Relaxed point defects in Ag3AsS4 (Pmn21)

Each is one defect in a periodic cell, named by the atoms that it adds and removes. Nearby atoms may have rearranged, and its site needn't be the most stable one. Unless it was free, the lattice is the bulk crystal's, which may come from another functional.

One interstitial C atom (Ag18As6CS24, charge +2), loosely relaxed in r2SCAN:
49
Lattice="0 6.987 -6.6154 7.8169 0 -6.6154 -7.8169 -6.987 -6.6154" pbc="T T T"
As -0.062 -1.395 -16.65
Ag 1.979 2.391 -16.468
S -1.987 -2.257 -16.004
S 0.156 0.666 -15.916
As -2.561 0.814 -14.17
Ag 5.577 4.861 -13.732
Ag -1.588 -2.687 -13.634
Ag 1.98 -1.508 -13.591
As 4.038 1.376 -13.404
Ag 0.301 1.284 -13.111
S -1.984 2.484 -12.886
S 2.337 2.555 -12.645
S -2.099 -4.78 -12.5
S -0.17 -1.127 -12.339
C -5.237 0.734 -12.32
S -4.407 -0.581 -12.145
Ag -1.662 2.147 -10.424
Ag 6.034 2.277 -10.284
Ag 1.743 2.069 -10.213
As -0.062 -1.274 -10.132
Ag -1.978 -5.256 -10.01
Ag 3.711 6.228 -10.034
Ag 3.99 -0.795 -9.91
S -1.872 4.55 -9.555
S -1.774 -2.509 -9.546
S 1.86 -2.208 -9.509
S 1.776 4.617 -9.529
Ag -3.988 -1.277 -9.391
S -6.187 -2.557 -9.215
S -0.073 0.692 -9.188
S -3.79 1.243 -8.988
S -4.16 -5.429 -8.879
S 3.93 1.526 -8.921
Ag -2.186 -2.104 -7.102
Ag 1.882 4.699 -7.106
Ag 1.952 -2.067 -7.024
As 3.891 1.287 -6.754
Ag 7.262 0.439 -6.737
Ag 0.091 1.104 -6.554
S -1.999 2.466 -6.165
S 3.862 -0.745 -5.973
S 2.167 2.439 -6.024
S -6.071 -4.966 -5.941
S -3.793 -0.626 -5.891
S -0.078 -1.285 -5.741
S -0.063 5.3 -5.596
Ag 1.457 2.047 -3.699
As -0.074 -1.344 -3.562
S -0.198 0.638 -2.59

One interstitial C atom (Ag18As6CS24), loosely relaxed in r2SCAN:
49
Lattice="0 6.987 -6.6154 7.8169 0 -6.6154 -7.8169 -6.987 -6.6154" pbc="T T T"
As 0.011 -1.374 -16.81
Ag 1.664 2.109 -16.499
S -0.344 0.688 -16.079
Ag 0.739 1.09 -13.924
Ag -1.63 -2.281 -13.699
Ag 5.81 4.866 -13.665
Ag 1.25 -1.804 -13.586
As -4.543 0.688 -13.454
As 4.068 1.153 -13.387
S -1.993 -4.595 -12.679
S 2.362 2.501 -12.744
S -3.64 -1.139 -12.614
S -3.108 2.332 -12.449
S 1.796 -3.998 -12.273
S -0.316 -0.579 -12.178
Ag 6.169 2.057 -10.448
Ag 1.998 2.094 -10.341
Ag -5.591 -4.783 -10.126
Ag -2.053 -4.421 -10.145
Ag -4.038 -0.785 -10.105
Ag -1.77 2.321 -10.082
As -0.07 -1.052 -10.028
Ag 3.707 -1.041 -9.905
Ag 3.899 5.772 -9.916
S 6.066 4.481 -9.55
S 1.802 4.525 -9.395
S -5.996 -2.299 -9.314
S 1.601 -2.324 -9.298
S -1.897 -2.078 -9.297
S 0.087 0.934 -9.158
S 4.054 1.327 -9.008
S -3.902 1.495 -9.015
S -3.732 -5.906 -8.913
Ag 2.557 -2.085 -7.006
Ag 2.287 4.599 -6.976
Ag 7.357 0.597 -6.867
Ag -1.748 -1.796 -6.84
As 4.011 1.332 -6.793
Ag -0.046 0.96 -6.574
S -2.015 2.47 -6.253
S 2.176 2.259 -6.034
S 4.182 -0.644 -5.875
S -4.027 -1.858 -5.84
C -4.398 -3.511 -5.742
S 0.324 -1.347 -5.668
S 0.208 5.51 -5.743
As 0.104 -1.256 -3.49
S -1.786 -2.222 -2.915
S 0.157 0.788 -2.676

One interstitial C atom (Ag18As6CS24, charge +1, atomic moments summing to 0.8 μB), loosely relaxed in r2SCAN:
49
Lattice="0 6.987 -6.6154 7.8169 0 -6.6154 -7.8169 -6.987 -6.6154" pbc="T T T"
Ag 1.818 1.783 -16.887
As -0.023 -1.302 -16.846
S -0.175 0.659 -15.872
Ag -2.365 -1.998 -13.9
Ag 1.458 -2.333 -13.612
As 3.94 1.005 -13.453
As -3.953 1.5 -13.507
Ag 5.614 4.689 -13.403
Ag -0.069 -5.954 -13.314
Ag 0.04 1.643 -13.085
S -2.059 -4.387 -12.92
S -0.302 -0.841 -12.713
S 2.333 2.416 -12.674
S -2.283 2.734 -12.715
S -3.887 -0.5 -12.625
S 2.695 -1.482 -11.092
Ag -1.649 -4.773 -10.466
As -0.288 -1.082 -10.54
Ag 6.054 1.951 -10.41
Ag 1.73 2.099 -10.277
Ag -1.8 2.261 -10.321
C 1.442 -1.933 -10.117
Ag -4.102 -0.744 -10.025
S -1.992 -2.235 -9.842
Ag 4.05 6.117 -9.773
S 6.035 4.503 -9.669
S -6.029 -2.309 -9.459
Ag 4.588 -0.981 -9.458
S 2.037 4.624 -9.507
S -0.105 0.728 -9.324
S -1.369 4.497 -9.225
S -3.864 -5.415 -9.063
S 3.908 1.327 -9.053
S -3.856 1.534 -9.025
S 1.471 -2.894 -8.748
Ag -0.884 -3.043 -7.749
Ag 2.192 4.94 -7.002
As 3.976 1.441 -6.853
Ag 2.592 -2.087 -6.563
Ag 0.07 0.975 -6.618
S -2.093 2.238 -6.233
S 2.137 2.473 -6.226
S -5.817 -4.588 -6.082
S 4.214 -0.454 -5.791
S 0.034 5.659 -5.801
S 0.124 -1.388 -5.718
Ag 1.815 2.224 -3.757
As 0.237 -1.294 -3.538
S 0.122 0.722 -2.676

One interstitial Na atom (Ag18As6NaS24, charge +1), loosely relaxed in r2SCAN:
49
Lattice="0 6.987 -6.6154 7.8169 0 -6.6154 -7.8169 -6.987 -6.6154" pbc="T T T"
Ag 1.708 1.813 -16.898
As -0.065 -1.334 -16.743
S -0.121 0.63 -15.761
Ag -2.164 -2.176 -13.651
Ag 2.011 -2.086 -13.624
Ag 5.672 4.869 -13.6
As -3.93 1.28 -13.469
As 3.896 1.367 -13.471
Ag -0.034 -5.936 -13.175
Ag 0.017 1.093 -13.067
S 2.112 2.469 -12.795
S -2.113 -4.558 -12.716
S -2.157 2.418 -12.749
S -3.895 -0.702 -12.578
S 3.864 -0.657 -12.594
S -0.078 -1.335 -12.329
Ag -1.77 -4.85 -10.256
Ag -1.427 2.117 -10.279
Ag 1.716 2.126 -10.31
Ag 6.212 2.117 -10.347
As -0.085 -1.377 -10.14
Ag -4.06 -0.96 -9.97
Ag 3.161 -0.481 -10.038
Ag 3.877 5.981 -9.957
S -6.073 -2.418 -9.458
S -1.917 -2.372 -9.481
S 1.827 4.577 -9.46
S 5.963 4.555 -9.502
S 1.708 -2.492 -9.446
S -1.764 4.544 -9.437
S 0.069 0.576 -9.142
S -3.834 1.404 -9.055
S -3.938 -5.613 -9.027
S 3.992 1.574 -9.003
Ag -2.097 -2.085 -7.01
Ag 2.15 -2.047 -7
Ag 2.082 4.872 -6.978
As 3.915 1.372 -6.815
Ag 0.02 1.077 -6.437
S -2.128 2.419 -6.167
S -5.706 -4.585 -6.107
S 2.113 2.435 -6.101
S 3.931 -0.646 -5.978
S -0.009 -1.362 -5.715
S -0.02 5.652 -5.703
Na -3.881 -3.172 -4.446
Ag 1.7 2.071 -3.65
As 0.004 -1.366 -3.517
S -0.038 0.615 -2.575

One interstitial Na atom (Ag18As6NaS24, charge -1), loosely relaxed in r2SCAN:
49
Lattice="0 6.987 -6.6154 7.8169 0 -6.6154 -7.8169 -6.987 -6.6154" pbc="T T T"
As -0.275 -1.398 -16.54
S 0.001 0.646 -15.841
As -3.718 1.038 -13.6
Ag -2.029 -2.131 -13.473
Ag 5.934 5.014 -13.54
As 3.897 1.482 -13.442
Ag -0.004 -6.36 -13.253
Ag 2.184 -2.384 -13.342
Ag -0.02 1.124 -13.249
S -1.959 -4.714 -12.928
S -2.13 2.452 -12.802
S 2.085 2.458 -12.623
S 0.121 -1.233 -12.24
S -3.791 -1.243 -12.003
Ag 2.528 -3.76 -10.719
Ag -1.636 -4.97 -10.486
Na -5.484 0.066 -10.525
Ag -1.845 2.169 -10.386
Ag -3.956 -2.816 -10.164
Ag 4.115 -0.876 -10.177
Ag 5.999 2.303 -10.218
As 0.071 -1.168 -10.051
Ag 1.71 2.206 -10.125
Ag 3.73 6.482 -10.081
S 1.803 4.755 -9.459
S -1.778 4.65 -9.396
S 5.6 4.784 -9.353
S -1.404 -2.547 -9.293
S 2.001 -1.946 -9.254
S -3.865 -5.136 -9.199
S -0.151 0.828 -9.16
S -6.507 -2.645 -9.083
S 3.898 1.418 -9.07
S -3.955 1.683 -8.98
Ag 2.513 5.066 -7.152
Ag -2.264 -2.152 -7.001
As 3.955 1.322 -6.889
Ag 1.972 -2.103 -6.742
Ag -0.009 1.146 -6.519
S 2.162 2.442 -6.275
S -5.636 -4.946 -6.172
S -3.922 -0.599 -6.081
S -2.119 2.526 -6.08
S 3.948 -0.693 -6.036
S -0.14 -1.247 -5.668
S 0.16 5.401 -5.477
Ag 1.705 2.021 -3.881
As -0.042 -1.212 -3.489
S -0.047 0.788 -2.605

One interstitial Na atom (Ag18As6NaS24, atomic moments summing to 0.7 μB), relaxed in r2SCAN:
49
Lattice="0 6.987 -6.6154 7.8169 0 -6.6154 -7.8169 -6.987 -6.6154" pbc="T T T"
Ag 1.723 1.786 -16.915
As -0.053 -1.323 -16.742
S -0.128 0.634 -15.756
Ag -2.157 -2.168 -13.662
Ag 2.058 -2.054 -13.613
Ag 5.665 4.843 -13.623
As 3.886 1.248 -13.536
As -3.93 1.276 -13.498
Ag -0.045 -5.926 -13.137
Ag 0.069 1.082 -13.029
S -2.136 2.38 -12.808
S 2.118 2.46 -12.767
S -2.119 -4.55 -12.698
S -3.911 -0.716 -12.627
S 3.874 -0.836 -12.364
S -0.079 -1.353 -12.322
Ag 6.221 2.099 -10.37
Ag -1.419 2.078 -10.318
Ag 1.689 2.101 -10.319
Ag -1.767 -4.808 -10.222
As -0.098 -1.365 -10.132
Ag -4.063 -0.84 -9.982
Ag 3.899 5.985 -10.014
Ag 3.175 -0.535 -9.932
S -1.944 -2.325 -9.451
S 1.839 4.585 -9.482
S 5.981 4.553 -9.504
S 1.636 -2.546 -9.418
S -6.046 -2.374 -9.448
S -1.702 4.524 -9.448
S -3.793 1.56 -9.284
S -3.952 -5.623 -9.063
S 0.078 0.568 -9.107
S 3.988 1.574 -8.993
Ag -2.105 -2.07 -6.965
Ag 2.145 -2.102 -6.985
Ag 2.049 4.874 -7.003
As 3.906 1.38 -6.812
Ag -0.047 1.162 -6.389
S -5.716 -4.6 -6.158
S -2.174 2.439 -6.155
S 2.11 2.453 -6.101
S 3.932 -0.65 -6.005
S 0.015 -1.295 -5.72
S -0.035 5.654 -5.703
Na -3.88 -3.233 -4.431
Ag 1.67 2.111 -3.647
As 0.024 -1.333 -3.528
S -0.032 0.633 -2.543

One interstitial Mg atom (Ag18As6MgS24, charge +2), loosely relaxed in r2SCAN:
49
Lattice="0 6.987 -6.6154 7.8169 0 -6.6154 -7.8169 -6.987 -6.6154" pbc="T T T"
Ag 1.86 1.958 -16.917
As -0.053 -1.327 -16.758
S -0.042 0.687 -15.88
Ag 5.684 4.85 -13.651
Ag -2.072 -2.157 -13.607
Ag -0.654 0.456 -13.457
As 4.06 1.351 -13.518
As -3.939 1.302 -13.426
Ag 0.004 -5.964 -13.295
S -2.089 -4.572 -12.774
S -2.128 2.34 -12.712
S 2.232 2.369 -12.725
S -3.779 -0.69 -12.508
S 3.945 -0.596 -12.419
S 0.239 -1.488 -12.214
Mg 1.86 0.315 -11.347
Ag 5.981 2.196 -10.38
Ag 2.793 2.955 -10.37
Ag -1.854 -4.889 -10.292
Ag -1.655 2.034 -10.236
As -0.11 -1.495 -9.999
Ag -4.103 -1.075 -9.915
Ag 3.862 5.977 -9.912
Ag 3.826 -1.361 -9.451
S -1.759 4.504 -9.497
S 5.949 4.61 -9.47
S -6.124 -2.49 -9.439
S -1.961 -2.411 -9.367
S 0.247 0.61 -9.436
S 1.664 -2.612 -9.291
S 1.732 4.79 -9.196
S 3.957 1.162 -9.069
S -3.817 1.316 -9.065
S -3.949 -5.606 -8.997
Ag -5.309 -2.208 -7.098
Ag 2.172 -1.948 -6.935
Ag -2.167 -2.229 -6.827
Ag 0.157 0.916 -6.784
As 3.934 1.341 -6.829
Ag 2.162 4.89 -6.677
S -1.951 2.368 -6.248
S 2.125 2.399 -6.169
S -5.715 -4.598 -6.114
S 4.019 -0.646 -5.91
S -0.002 -1.384 -5.716
S -0.046 5.661 -5.704
Ag 1.753 2.034 -3.704
As -0.041 -1.26 -3.52
S -0.125 0.742 -2.662

One interstitial Mg atom (Ag18As6MgS24), relaxed in r2SCAN:
49
Lattice="0 6.987 -6.6154 7.8169 0 -6.6154 -7.8169 -6.987 -6.6154" pbc="T T T"
Ag 1.581 1.757 -16.881
As -0.081 -1.317 -16.722
S -0.258 0.638 -15.745
As 3.896 1.14 -13.675
Ag -2.126 -2.198 -13.637
Ag 2.054 -1.878 -13.613
Ag 5.534 4.774 -13.623
As -3.951 1.228 -13.514
Ag -0.086 -5.981 -13.217
Ag 0.06 1.184 -13.001
S -2.22 2.445 -12.83
S 2.207 2.418 -12.847
S -2.113 -4.545 -12.642
S -3.914 -0.754 -12.636
S -0.093 -1.288 -12.3
S 3.882 -1.121 -12.088
Ag -1.393 2.024 -10.394
Ag 6.085 2.006 -10.446
Ag 1.862 2.119 -10.393
Ag -6.038 -4.732 -10.198
Ag -1.858 -4.616 -10.125
As -0.054 -1.315 -10.11
Ag -4.048 -0.56 -10.036
Ag 3.93 5.812 -9.889
Ag 3.803 -1.044 -9.482
S 6.031 4.449 -9.467
S 1.591 -2.636 -9.417
S -5.993 -2.23 -9.424
S -1.972 -2.137 -9.385
S -3.839 1.902 -9.395
S -1.673 4.516 -9.446
S 1.824 4.548 -9.381
S 0.191 0.637 -9.167
S -3.954 -5.731 -9.068
S 3.965 1.404 -8.938
Ag 2.435 -2.141 -7.088
Ag -1.997 -1.749 -6.924
Ag 1.977 4.839 -6.893
As 3.907 1.383 -6.751
Ag -0.091 0.991 -6.498
S -2.174 2.339 -6.251
S -5.712 -4.611 -6.162
S 2.065 2.397 -6.081
S 3.966 -0.628 -5.866
S 0.2 -1.402 -5.689
S -0.109 5.639 -5.683
Mg -3.965 -3.364 -4.617
As 0.075 -1.314 -3.508
S -0.003 0.694 -2.606

One interstitial Mg atom (Ag18As6MgS24, charge +1, atomic moments summing to 0.7 μB), loosely relaxed in r2SCAN:
49
Lattice="0 6.987 -6.6154 7.8169 0 -6.6154 -7.8169 -6.987 -6.6154" pbc="T T T"
Ag 1.873 2.026 -16.891
As -0.067 -1.313 -16.796
S -0.069 0.729 -15.993
Ag 5.675 4.835 -13.661
Ag -1.981 -2.141 -13.592
Ag -0.621 0.515 -13.556
As 4.078 1.365 -13.485
As -3.939 1.25 -13.398
Ag 0.028 -5.938 -13.278
S -2.068 -4.562 -12.731
S -2.129 2.272 -12.652
S 2.255 2.396 -12.701
S 0.338 -1.474 -12.497
S -3.785 -0.748 -12.502
S 3.948 -0.552 -12.352
Mg 1.748 0.269 -11.455
Ag 6.014 2.197 -10.366
Ag 2.747 2.859 -10.311
Ag -1.919 -4.754 -10.216
Ag -1.62 2.019 -10.169
As -0.248 -1.527 -10.085
Ag -4.057 -1.03 -9.915
Ag 3.85 5.921 -9.934
S -6.119 -2.442 -9.495
Ag 3.795 -1.358 -9.489
S 0.298 0.618 -9.471
S -1.773 4.524 -9.513
S 5.952 4.608 -9.479
S 1.637 -2.575 -9.331
S 1.726 4.759 -9.196
S -2.125 -2.451 -9.126
S -3.967 -5.699 -8.968
S 4.01 1.16 -9.026
S -3.816 1.343 -9.03
Ag -5.268 -2.201 -7.13
Ag 2.15 -1.935 -6.992
Ag 0.194 0.899 -6.875
As 3.968 1.344 -6.803
Ag 2.147 4.858 -6.687
Ag -2.219 -2.268 -6.644
S -1.914 2.363 -6.238
S -5.686 -4.597 -6.109
S 2.141 2.377 -6.145
S 4.007 -0.657 -5.909
S 0.002 -1.37 -5.712
S -0.064 5.663 -5.747
Ag 1.778 2.075 -3.667
As -0.034 -1.263 -3.519
S -0.094 0.738 -2.652

One interstitial N atom (Ag18As6NS24, charge -3), loosely relaxed in r2SCAN:
49
Lattice="0 6.987 -6.6154 7.8169 0 -6.6154 -7.8169 -6.987 -6.6154" pbc="T T T"
As 0.034 -1.38 -16.883
Ag 1.74 2.111 -16.834
S 0.079 0.512 -15.823
Ag -2.431 -1.903 -14.082
Ag 5.694 4.889 -13.473
S 0.079 -1.579 -13.331
As 3.849 1.323 -13.347
As -3.852 1.379 -13.334
Ag -0.123 -5.9 -13.104
S -2.022 2.414 -12.616
S 2.012 2.357 -12.649
S 5.589 2.437 -12.597
S -1.344 -3.86 -12.487
Ag -0.053 0.748 -12.47
S 3.859 -0.664 -12.419
S -3.818 -0.634 -12.432
N -0.037 -2.768 -12.088
As -0.108 -1.35 -10.33
Ag -1.557 -4.844 -10.195
Ag -1.537 2.032 -10.157
Ag 1.587 1.959 -10.155
Ag 5.969 2.022 -10.091
Ag 3.723 6.102 -10.029
S -5.979 -2.555 -9.775
S 5.937 4.577 -9.85
Ag -3.882 -1.095 -9.743
Ag 3.731 -1.119 -9.742
S 1.671 -2.464 -9.391
S 1.78 4.538 -9.368
S -1.841 4.587 -9.354
S -1.808 -2.408 -9.267
S 3.842 1.29 -8.967
S -3.734 -5.601 -8.944
S -0.028 0.616 -8.854
S -3.889 1.35 -8.928
Ag -5.295 -2.163 -7.317
Ag 1.922 -2.164 -6.947
Ag 2.369 4.752 -6.878
Ag -2.161 -2.103 -6.833
As 4.134 1.341 -6.726
Ag -0.027 1.232 -6.428
S -5.608 -4.474 -6.082
S 2.212 2.349 -6.07
S 3.775 -0.755 -5.98
S 0.104 5.686 -5.851
S -0.06 -1.248 -5.581
Ag 1.941 1.821 -3.658
As -0.028 -1.355 -3.403
S 0.014 0.657 -2.51

One interstitial N atom (Ag18As6NS24, charge -1), loosely relaxed in r2SCAN:
49
Lattice="0 6.987 -6.6154 7.8169 0 -6.6154 -7.8169 -6.987 -6.6154" pbc="T T T"
Ag 1.761 2.064 -16.879
As -0.01 -1.452 -16.748
S -0.053 0.575 -15.934
Ag -2.511 -2.02 -13.906
Ag 0.123 1.441 -13.598
Ag 5.676 4.932 -13.5
As 3.927 1.332 -13.396
Ag -0.023 -6.28 -13.319
As -3.964 1.405 -13.296
S -1.487 -4.21 -12.696
S 1.54 -4.168 -12.669
S -1.984 2.336 -12.681
N 0.033 -3.242 -12.597
S 2.151 2.415 -12.618
S 0.004 -1.632 -12.507
S -3.833 -0.663 -12.405
S 3.931 -0.615 -12.383
Ag -1.773 -4.748 -10.253
Ag 5.965 2.02 -10.25
Ag -1.77 2.135 -10.195
Ag 1.834 2.064 -10.126
As -0.073 -1.201 -10.036
Ag 3.747 5.971 -9.92
Ag -4.041 -1.132 -9.81
Ag 3.768 -1.133 -9.648
S 5.944 4.514 -9.592
S -6.088 -2.616 -9.423
S 1.671 -2.445 -9.383
S -1.844 4.6 -9.366
S -1.838 -2.33 -9.312
S 1.734 4.529 -9.339
S -0.028 0.76 -9.042
S -3.944 1.312 -8.979
S -3.726 -5.709 -8.917
S 3.92 1.268 -8.937
Ag -5.195 -2.054 -7.215
Ag 2.047 -2.128 -6.934
Ag 2.354 4.778 -6.872
Ag -2.232 -2.221 -6.792
As 4.072 1.362 -6.683
Ag 0.023 1.024 -6.44
S 2.125 2.339 -6.107
S -2.105 2.409 -6.129
S 3.833 -0.73 -5.899
S 0.082 5.448 -5.705
S -0.049 -1.382 -5.633
Ag 2.073 1.856 -3.658
As -0.032 -1.356 -3.448
S 0.023 0.682 -2.647

One interstitial N atom (Ag18As6NS24, charge -2, atomic moments summing to 0.7 μB), loosely relaxed in r2SCAN:
49
Lattice="0 6.987 -6.6154 7.8169 0 -6.6154 -7.8169 -6.987 -6.6154" pbc="T T T"
As 0.027 -1.364 -16.885
Ag 1.718 2.131 -16.837
S 0.062 0.529 -15.827
Ag -2.587 -1.997 -14.259
Ag 5.705 4.851 -13.459
S -0.053 -1.52 -13.392
As -3.749 1.325 -13.386
As 3.859 1.295 -13.374
Ag 0.068 -5.801 -13.07
S -1.953 2.376 -12.662
S 2.068 2.381 -12.652
S -1.403 -3.868 -12.559
S -3.699 -0.678 -12.49
Ag 0.097 0.787 -12.459
S 3.807 -0.681 -12.422
N -0.329 -2.598 -12.164
Ag -1.459 -4.762 -10.197
As -0.104 -1.175 -10.204
Ag -1.541 2.035 -10.176
Ag 1.629 1.995 -10.142
Ag 5.971 1.964 -10.139
Ag 3.691 6.099 -10.022
S 5.952 4.537 -9.925
S -6.005 -2.551 -9.704
Ag -3.91 -1.124 -9.696
Ag 3.737 -1.116 -9.701
S 1.655 -2.436 -9.428
S -1.793 -2.367 -9.253
S 1.773 4.529 -9.321
S -1.863 4.561 -9.345
S -3.713 -5.584 -8.973
S -3.907 1.33 -8.956
S 3.855 1.291 -8.953
S -0.014 0.669 -8.809
Ag -5.394 -2.152 -7.272
Ag 1.951 -2.154 -6.982
Ag -2.204 -2.101 -6.82
Ag 2.332 4.758 -6.826
As 4.115 1.325 -6.704
Ag 0.022 1.107 -6.31
S -5.49 -4.537 -6.079
S 3.786 -0.779 -5.968
S 2.198 2.344 -6.046
S -2.196 2.363 -6.027
S 0.107 5.744 -5.846
S -0.066 -1.344 -5.557
Ag 1.901 1.817 -3.625
As -0.041 -1.388 -3.372
S -0.005 0.63 -2.486

One interstitial Li atom (Ag18As6LiS24, charge +1), loosely relaxed in r2SCAN:
49
Lattice="0 6.987 -6.6154 7.8169 0 -6.6154 -7.8169 -6.987 -6.6154" pbc="T T T"
Ag 1.861 1.979 -16.857
As -0.065 -1.335 -16.738
S -0.049 0.678 -15.858
Ag 2.416 -2.188 -13.661
Ag -2.112 -2.155 -13.599
Ag 5.7 4.798 -13.595
As 4.005 1.329 -13.464
Ag -0.664 0.471 -13.423
As -3.956 1.309 -13.395
Ag -0.018 -5.951 -13.254
S -2.117 -4.579 -12.744
S -2.152 2.344 -12.67
S 2.193 2.371 -12.743
S -3.843 -0.693 -12.501
S 3.915 -0.624 -12.414
S 0.13 -1.567 -12.255
Li 1.737 0.263 -11.557
Ag -1.822 -4.855 -10.265
Ag 5.973 2.184 -10.326
Ag 2.606 2.748 -10.326
Ag -1.644 2.062 -10.171
As -0.078 -1.445 -10.041
Ag -4.075 -1.09 -9.889
Ag 3.848 6.042 -9.949
Ag 3.803 -1.342 -9.654
S 0.264 0.634 -9.463
S -1.772 4.53 -9.458
S 5.924 4.618 -9.464
S -6.129 -2.488 -9.422
S -1.919 -2.396 -9.355
S 1.667 -2.586 -9.309
S 1.752 4.762 -9.25
S -3.941 -5.581 -8.969
S 3.962 1.146 -9.027
S -3.817 1.297 -9.027
Ag 2.141 -2.069 -6.892
Ag 0.119 0.928 -6.86
Ag -2.197 -2.211 -6.836
As 3.926 1.308 -6.82
Ag 2.124 4.867 -6.75
S -1.98 2.335 -6.202
S 2.109 2.372 -6.162
S -5.735 -4.599 -6.081
S 3.984 -0.685 -5.922
S -0.022 -1.358 -5.706
S -0.045 5.66 -5.687
Ag 1.763 2.03 -3.703
As -0.042 -1.269 -3.516
S -0.101 0.731 -2.638

One interstitial Li atom (Ag18As6LiS24, charge -1), relaxed in r2SCAN:
49
Lattice="0 6.987 -6.6154 7.8169 0 -6.6154 -7.8169 -6.987 -6.6154" pbc="T T T"
Ag 1.631 1.824 -17.005
As -0.048 -1.304 -16.7
S -0.201 0.687 -15.807
Ag 2.211 -1.85 -13.598
As 3.936 1.018 -13.581
Ag 5.526 4.684 -13.621
Ag -2.132 -2.151 -13.545
As -3.91 1.279 -13.524
Ag 0.012 -5.979 -13.124
Ag 0.087 1.022 -13.101
S -2.125 2.411 -12.898
S 2.211 2.284 -12.757
S -2.086 -4.57 -12.653
S -3.932 -0.697 -12.601
S -0.04 -1.39 -12.235
S 3.901 -0.964 -12.012
Ag -1.646 1.937 -10.433
Ag 6.085 1.985 -10.334
Ag 1.968 2.074 -10.296
Ag -5.998 -4.715 -10.178
Ag -1.869 -4.538 -10.118
As -0.089 -1.29 -10.035
Ag -4.031 -0.356 -9.995
Ag 3.957 5.768 -9.832
S -5.952 -2.194 -9.412
Ag 3.742 -1.274 -9.446
S -1.639 4.498 -9.427
S 6.085 4.457 -9.384
S 1.492 -2.629 -9.305
S -2.044 -2.076 -9.349
S -3.918 2.099 -9.345
S 1.848 4.524 -9.349
S 0.09 0.718 -9.2
S -3.913 -5.756 -9.085
S 3.986 1.231 -8.896
Ag 2.425 -2.27 -6.961
Ag 2 4.836 -6.855
Ag -2.067 -1.834 -6.843
As 3.931 1.323 -6.715
Ag -0.08 0.939 -6.533
S -5.679 -4.546 -6.245
S -2.151 2.282 -6.145
S 2.089 2.364 -6.073
S 3.994 -0.683 -5.818
S 0.195 -1.426 -5.651
S -0.113 5.609 -5.66
Li -3.928 -3.374 -4.755
As 0.085 -1.326 -3.461
S 0.067 0.687 -2.559

One interstitial Li atom (Ag18As6LiS24, atomic moments summing to 0.7 μB), loosely relaxed in r2SCAN:
49
Lattice="0 6.987 -6.6154 7.8169 0 -6.6154 -7.8169 -6.987 -6.6154" pbc="T T T"
Ag 1.707 1.799 -16.931
As -0.069 -1.316 -16.69
S -0.158 0.679 -15.778
Ag -2.14 -2.154 -13.556
Ag 2.168 -1.955 -13.566
Ag 5.561 4.755 -13.593
As 3.915 1.176 -13.489
As -3.923 1.287 -13.491
Ag -0.02 -5.972 -13.154
Ag 0.091 1.072 -13.128
S -2.161 2.428 -12.791
S -2.108 -4.562 -12.683
S 2.177 2.409 -12.723
S -3.912 -0.69 -12.577
S -0.029 -1.339 -12.289
S 3.932 -0.846 -12.187
Ag -1.544 1.995 -10.37
Ag 1.915 2.132 -10.262
Ag 6.101 2.094 -10.285
Ag -1.815 -4.68 -10.179
As -0.008 -1.326 -10.098
Ag -4.024 -0.728 -9.943
Ag 3.861 5.865 -9.846
Ag 3.811 -1.169 -9.473
S 1.684 -2.594 -9.412
S -6.022 -2.309 -9.399
S -1.902 -2.223 -9.399
S -1.754 4.519 -9.449
S 5.995 4.532 -9.406
S 1.785 4.549 -9.337
S 0.136 0.649 -9.184
S -3.835 1.687 -9.227
S -3.926 -5.679 -9.054
S 3.972 1.305 -8.937
Ag 2.381 -2.158 -7.019
Ag -2.069 -1.896 -6.928
Ag 2.033 4.858 -6.857
As 3.914 1.336 -6.75
Ag -0.07 0.953 -6.535
S -5.691 -4.567 -6.145
S -2.125 2.347 -6.121
S 2.082 2.382 -6.097
S 3.967 -0.655 -5.836
S 0.135 -1.422 -5.671
S -0.092 5.628 -5.652
Li -3.934 -3.366 -4.675
Ag 1.759 2.175 -3.612
As 0.03 -1.337 -3.487
S -0.008 0.66 -2.57

One interstitial O atom (Ag18As6OS24, charge -2), loosely relaxed in r2SCAN:
49
Lattice="0 6.987 -6.6154 7.8169 0 -6.6154 -7.8169 -6.987 -6.6154" pbc="T T T"
As -0.01 -1.505 -16.72
Ag 1.731 2.308 -16.586
S -0.064 0.548 -15.994
S -1.818 -2.483 -15.922
Ag 5.45 4.78 -13.714
Ag 2.1 -2.301 -13.512
Ag 0.232 1.052 -13.539
As 3.942 1.257 -13.457
Ag -1.882 -2.13 -13.401
As -3.881 1.527 -13.344
S -1.802 2.322 -12.849
S 2.212 2.417 -12.724
S -1.005 -4.426 -12.601
S -3.751 -0.649 -12.641
S 1.1 -4.477 -12.421
S 0.188 -1.09 -12.142
Ag -1.877 2.055 -10.386
Ag 5.849 2.133 -10.277
Ag -1.847 -4.718 -10.222
Ag -4.029 -1.053 -10.175
Ag 1.851 2.171 -10.235
As -0.005 -1.16 -9.992
Ag 3.874 -1.005 -9.925
Ag 3.874 5.908 -9.846
S -1.847 4.55 -9.536
S -5.992 -2.519 -9.376
S -1.826 -2.233 -9.388
S 1.739 4.593 -9.334
S 1.748 -2.252 -9.177
S -0.04 0.85 -9.152
S -3.792 -5.671 -8.989
S -3.96 1.287 -9.045
S 3.849 1.319 -8.944
Ag -2.084 -2.25 -6.858
Ag 7.073 0.153 -6.919
Ag 2.259 4.83 -6.791
Ag 2.397 -2.032 -6.719
As 4.049 1.599 -6.705
Ag 0.046 0.952 -6.55
O -6.405 -5.879 -6.404
S -2.082 2.326 -6.176
S 2.044 2.376 -6.065
S -3.893 -0.766 -5.959
S 4.133 -0.516 -5.817
S 0.093 -1.425 -5.71
S -0.051 5.107 -5.637
Ag 1.928 1.971 -3.558
As -0.019 -1.351 -3.532
S -0.113 0.668 -2.735
